Relaxed surfaces of HgIn2Te4 (R3)

Miller indices refer to the conventional cell with roughly a = 16.1 Å, c = 10.9 Å. A slab's termination, or an adsorbate's site, needn't be the most stable one. Unless it was free, the lattice is the bulk crystal's, which may come from another functional.

A (11-20) slab (6 Hg, 12 In and 24 Te atoms), relaxed in r2SCAN with the first 20 atoms held:
42
Lattice="9.9778 0 0 3.9798 10.1632 0 0 0 29.9466" pbc="T T F"
In 4.009 5.338 11.629
Te 2.821 2.806 11.692
In 5.029 1.164 12.186
Te 7.885 8.682 12.321
In 10.057 6.877 12.751
Te 9.175 4.225 12.877
Te 5.088 6.242 14.056
Te 6.267 1.449 14.659
Hg 6.909 4.179 14.731
Te 11.105 7.793 15.216
Te 1.964 3.141 15.655
In 2.948 5.753 15.845
Te 6.842 9.038 16.233
Hg 4.117 1.365 16.541
Hg 8.963 7.282 16.999
Te 7.824 4.746 17.379
Te 8.927 0.46 17.568
In 10.045 3.107 17.707
Te 4.174 6.228 18.381
In 5.074 8.96 18.378
Te 4.079 2.808 6.978
Te 8.883 8.333 7.678
In 5.375 0.858 8.227
Te 9.843 3.925 8.162
Hg 2.102 2.029 8.772
Hg 10.585 6.408 8.996
Te 4.732 9.867 9.299
Te 5.896 5.542 9.494
In 6.858 8.228 9.699
Te 7.204 1.135 10.336
In 8.046 3.889 10.32
Te 12.183 7.45 10.967
Te 5.224 2.38 18.986
Te 9.855 7.91 19.741
In 7.067 0.308 19.769
In 2.881 1.616 20.178
In 12.053 6.237 20.277
Te 10.88 3.599 20.384
Te 6.008 9.339 20.975
Te 7.788 1.226 22.26
Hg 12.716 8.958 22.622
Te 3.339 6.391 22.725

A (11-20) slab (12 Hg, 24 In and 48 Te atoms), relaxed in r2SCAN with the first 42 atoms held:
84
Lattice="10.9146 0 0 3.6382 18.5816 0 0 0 30.5041" pbc="T T F"
Te 7.668 0.67 11.509
Te 4.029 9.96 11.509
In 2.794 7.504 12.186
Te 10.918 7.687 12.25
In 10.07 16.795 12.186
Te 7.279 16.978 12.25
In 10.194 5.033 12.743
In 6.555 14.324 12.743
Te 7.322 5.114 12.878
Te 3.683 14.405 12.878
In 6.432 2.434 13.308
In 2.794 11.725 13.308
Te 3.641 2.288 13.434
Te 10.918 11.579 13.434
Te 4.029 6.829 14.614
Te 11.306 16.12 14.614
Te 10.911 3.984 15.216
Te 7.272 13.275 15.216
Hg 2.772 4.381 15.288
Hg 10.049 13.672 15.288
Te 7.668 1.792 15.774
Te 4.029 11.083 15.774
Te 10.918 8.607 16.212
Te 7.279 17.898 16.212
In 2.794 8.643 16.402
In 10.07 17.934 16.402
Te 7.272 6.216 16.79
Te 3.634 15.507 16.79
Hg 10.049 5.955 17.098
Hg 6.411 15.246 17.098
Hg 6.411 3.6 17.556
Hg 2.772 12.891 17.556
Te 3.634 3.737 17.936
Te 10.911 13.027 17.936
Te 10.96 1.147 18.126
Te 7.322 10.437 18.126
In 2.917 1.071 18.264
In 10.194 10.361 18.264
Te 3.683 7.675 18.938
In 6.555 7.833 18.935
Te 10.96 16.966 18.938
In 13.832 17.124 18.935
Te 3.73 9.297 6.63
Te 11.455 6.44 7.458
Te 7.791 15.898 7.554
Hg 5.801 8.756 8.098
Te 7.323 3.99 8.21
Te 3.745 13.395 8.251
Te 3.512 1.62 8.656
In 9.993 4.619 8.732
Te 10.958 10.896 8.729
In 6.392 13.964 8.742
Hg 2.858 10.549 8.952
Hg 6.172 17.364 9.216
Hg 10.478 8.189 9.373
Hg 6.05 1.663 9.558
Te 3.649 5.827 10.027
Te 7.563 8.281 10.043
Te 3.622 17.82 10.005
Te 10.982 15.13 10.059
In 13.839 15.188 10.247
In 6.481 5.726 10.267
Te 7.359 12.344 10.844
Te 10.927 3.032 10.873
In 2.885 3.214 10.877
In 10.245 12.523 10.882
Te 11.381 5.24 19.578
Te 7.676 14.755 19.623
In 5.907 0.697 19.951
Te 7.422 3.068 20.339
In 6.51 12.18 20.31
Te 3.684 12.289 20.3
In 10.204 2.684 20.371
In 9.837 7.183 20.718
In 2.948 9.635 20.835
In 6.002 16.6 20.826
Te 10.975 9.743 20.932
Te 3.042 0.8 21.199
Te 7.258 7.155 21.543
Te 3.432 16.164 21.489
Te 0.623 1.713 22.571
Te 7.645 11.826 22.793
Hg 5.737 10.045 23.159
Te 3.577 8.531 23.284

A (01-12) slab (9 Hg, 18 In and 36 Te atoms), relaxed in r2SCAN with the first 28 atoms held:
63
Lattice="9.9778 0 0 0 16.0921 0 0 0 29.4908" pbc="T T F"
Hg 8.963 12.501 11.646
Te 2.172 2.456 11.748
Te 1.127 14.284 12.158
Te 9.8 9.762 12.252
In 7.046 3.747 12.553
Te 8.943 5.799 12.587
Te 7.885 1.087 13.047
In 5.074 11.123 13.324
Te 6.842 13.267 13.403
Hg 3.91 6.724 13.625
Te 6.176 8.577 13.671
Te 4.825 4.075 14.192
In 1.01 9.825 14.784
Te 2.929 11.932 14.988
In 9.927 5.609 15.199
In 9.008 1.222 15.691
Te 1.175 3.073 15.674
Te 2.089 7.398 15.688
Hg 8.097 12.959 15.893
Te 0.269 14.842 15.976
In 7.058 8.704 16.322
Hg 5.964 4.455 16.728
Te 9.151 10.502 16.83
Te 8.106 6.238 17.239
Te 6.801 1.716 17.333
In 4.047 11.794 17.634
Te 5.944 13.845 17.669
Te 4.886 9.133 18.128
Te 2.366 2.74 7.199
Te 1.991 13.839 7.463
Te 0.987 9.161 7.907
In 0.308 11.777 8.04
Te 0.572 4.604 8.117
Te 9.328 0.351 8.53
In 8.425 2.936 8.829
Te 7.718 12.088 9.021
Hg 7.164 14.772 9.199
In 3.818 2.079 9.517
Te 6.056 4.001 9.779
In 2.927 13.69 10.07
In 1.972 9.307 10.514
Te 4.908 15.722 10.463
Te 4.152 11.17 10.583
Te 3.323 6.859 10.836
Hg 1.254 5.053 11.178
In 0.09 0.631 11.312
Te 3.818 5.239 18.4
In 2.022 3.045 18.516
Te 3.304 0.593 18.675
Hg 0.992 15.131 18.72
Te 1.736 12.108 19.212
In 8.067 1.97 19.906
Te 0.02 3.937 20.145
In 7.014 13.699 20.308
In 6.639 9.236 20.377
Hg 5.544 4.984 20.576
Te 9.113 15.545 20.749
Hg 3.366 13.264 20.942
Te 8.235 11.306 21.018
In 3.375 1.066 21.78
Te 6.073 2.54 21.771
Te 6.959 6.996 21.775
Te 5.193 14.517 22.332

A (10-11) slab (6 Hg, 12 In and 24 Te atoms), relaxed in r2SCAN with the first 23 atoms held:
42
Lattice="9.9778 0 0 -2.999 9.5164 0 0 0 31.6787" pbc="T T F"
In 1.01 0.265 11.404
Te 5.944 5.205 11.697
Hg 0.911 6.54 12.081
Te 9.151 1.93 12.773
In 4.047 3.451 12.764
In 7.058 0.138 13.304
Te -0.91 8.212 13.465
Te 1.826 4.604 13.975
In 6.928 6.439 14.007
Te 4.886 1.466 14.602
Te 5.107 8.06 15.396
Te 8.154 4.548 15.763
Hg 2.965 6.28 15.916
In 6.009 2.992 16.766
Te 0.844 7.865 16.992
Te 3.802 4.286 17.89
In -0.923 6.01 18.071
Te 7.248 1.054 18.327
Te 6.908 7.582 19.045
Hg 2.099 8.934 19.262
Te 0.178 4.043 19.723
In 4.989 5.692 19.997
Te 2.945 1.115 20.29
Te 1.079 8.759 7.145
Te 7.233 1.984 8.403
In -0.714 7.446 8.685
Te 6.786 8.47 9.285
In 5.123 0.513 9.381
Te 0.217 5.086 9.758
Te 2.995 2.118 10.476
Hg 7.99 3.437 10.602
Te 3.169 8.104 11.183
Hg 7.785 2.552 20.577
Te 3.174 7.372 21.365
In -1.9 8.736 21.374
In 0.945 5.724 21.848
Te 6.16 4.218 22.142
Te 8.72 0.432 22.544
In 4.035 2.376 22.558
Te -0.945 7.061 23.337
Hg 0.352 2.283 23.459
Te 2.167 4.126 23.992

A (21-31) slab (9 Hg, 18 In and 36 Te atoms), relaxed in r2SCAN with the first 34 atoms held:
63
Lattice="9.9778 0 0 0.9809 17.2378 0 0 0 30.0853" pbc="T T F"
Te 6.176 4.723 11.443
Te 3.268 1.436 11.723
Hg 2.965 13.752 11.771
Te 10.821 15.663 11.914
Te 8.154 12.175 12.502
In 7.058 7.127 12.569
Te 4.886 8.924 13.032
Hg 3.91 3.817 13.061
Hg 1.118 0.483 13.349
Te 8.943 2.468 13.394
Te 2.089 5.956 13.428
In 9.054 14.593 13.774
Te 6.908 16.441 13.835
In 6.009 11.326 14.147
Te 3.802 13.009 14.477
In 9.927 4.689 14.781
In 7.046 1.479 15.192
Te 8.106 6.787 15.177
In 4.989 15.277 15.603
Te 4.825 3.083 15.668
Te 2.172 0.165 15.959
Te 10.156 13.711 16.187
Hg 5.964 5.502 16.515
Te 7.248 10.424 16.467
Te 3.843 7.413 16.658
Te 1.175 3.925 17.246
In 1.06 16.115 17.313
Te 7.885 0.675 17.776
Hg 7.89 12.805 17.805
Hg 5.098 9.472 18.092
Te 2.945 11.456 18.138
Te 6.069 14.944 18.171
In 2.076 6.343 18.518
Te 9.907 8.191 18.579
Te 6.71 6.686 7.052
Te 4.118 3.198 7.704
Te 5.985 10.666 8.811
In 5.054 5.506 8.921
Hg 7.769 8.066 9.028
Te 2.908 7.43 9.114
In 2.249 2.959 9.632
Te 9.763 4.097 9.726
In 3.879 9.757 10.441
In 6.238 12.843 10.444
Te 5.028 15.201 10.504
In 0.989 6.305 10.849
Te 1.771 11.362 11.061
Te 9.186 8.495 11.296
In 9.057 3.058 18.937
In 3.768 13.819 19.052
Te 6.858 4.777 19.268
In 1.038 10.335 20.041
Te 2.169 15.887 20.062
In 8.032 7.031 20.47
Te 8.668 11.974 20.532
Hg 10.308 14.013 20.485
Te 6.188 9.204 20.716
Te 3.035 5.546 21.015
Te 0.318 2.119 21.237
In 3.75 8.112 21.482
Hg 9.774 4.484 22.296
Te 2.219 10.119 22.517
Te 8.857 6.821 23.086
